Relaxed crystal structures

GaAlPoTe4 (I-4), relaxed in r2SCAN+rVV10:
{"group": "I-4", "cell": {"a": 8.119, "c": 6.864}, "sites": [["Al", "2a", 0, 0, 0], ["Ga", "2b", 0, 0, 0.5], ["Po", "2c", 0, 0.5, 0.25], ["Te", "8g", 0.1841, 0.1661, 0.2501]]}

MgSiPoTe4 (I-4), relaxed in r2SCAN+rVV10:
{"group": "I-4", "cell": {"a": 8.079, "c": 7.016}, "sites": [["Mg", "2a", 0, 0, 0], ["Si", "2b", 0, 0, 0.5], ["Po", "2c", 0, 0.5, 0.25], ["Te", "8g", 0.1865, 0.1657, 0.2768]]}

InAlPoTe4 (I-4), relaxed in r2SCAN+rVV10:
{"group": "I-4", "cell": {"a": 8.161, "c": 7.115}, "sites": [["Al", "2a", 0, 0, 0], ["In", "2b", 0, 0, 0.5], ["Po", "2c", 0, 0.5, 0.25], ["Te", "8g", 0.1887, 0.1706, 0.2334]]}

BiAlPoTe4 (I-4), relaxed in r2SCAN+rVV10:
{"group": "I-4", "cell": {"a": 8.065, "c": 7.556}, "sites": [["Al", "2a", 0, 0, 0], ["Bi", "2b", 0, 0, 0.5], ["Po", "2c", 0, 0.5, 0.25], ["Te", "8g", 0.1979, 0.173, 0.2114]]}

PbAl2Te4 (I-4), relaxed in r2SCAN+rVV10:
{"group": "I-4", "cell": {"a": 7.177, "c": 9.11}, "sites": [["Pb", "2a", 0, 0, 0], ["Al", "2b", 0, 0, 0.5], ["Al", "2c", 0, 0.5, 0.25], ["Te", "8g", 0.2217, 0.2083, 0.6578]]}

PbMgSiTe4 (I-4), relaxed in r2SCAN+rVV10:
{"group": "I-4", "cell": {"a": 7.263, "c": 8.565}, "sites": [["Pb", "2a", 0, 0, 0], ["Si", "2b", 0, 0, 0.5], ["Mg", "2c", 0, 0.5, 0.25], ["Te", "8g", 0.1918, 0.2122, 0.6656]]}

AgBiSiTe4 (I-4), relaxed in r2SCAN+rVV10:
{"group": "I-4", "cell": {"a": 7.072, "c": 8.54}, "sites": [["Bi", "2a", 0, 0, 0], ["Si", "2b", 0, 0, 0.5], ["Ag", "2c", 0, 0.5, 0.25], ["Te", "8g", 0.1898, 0.2238, 0.6675]]}
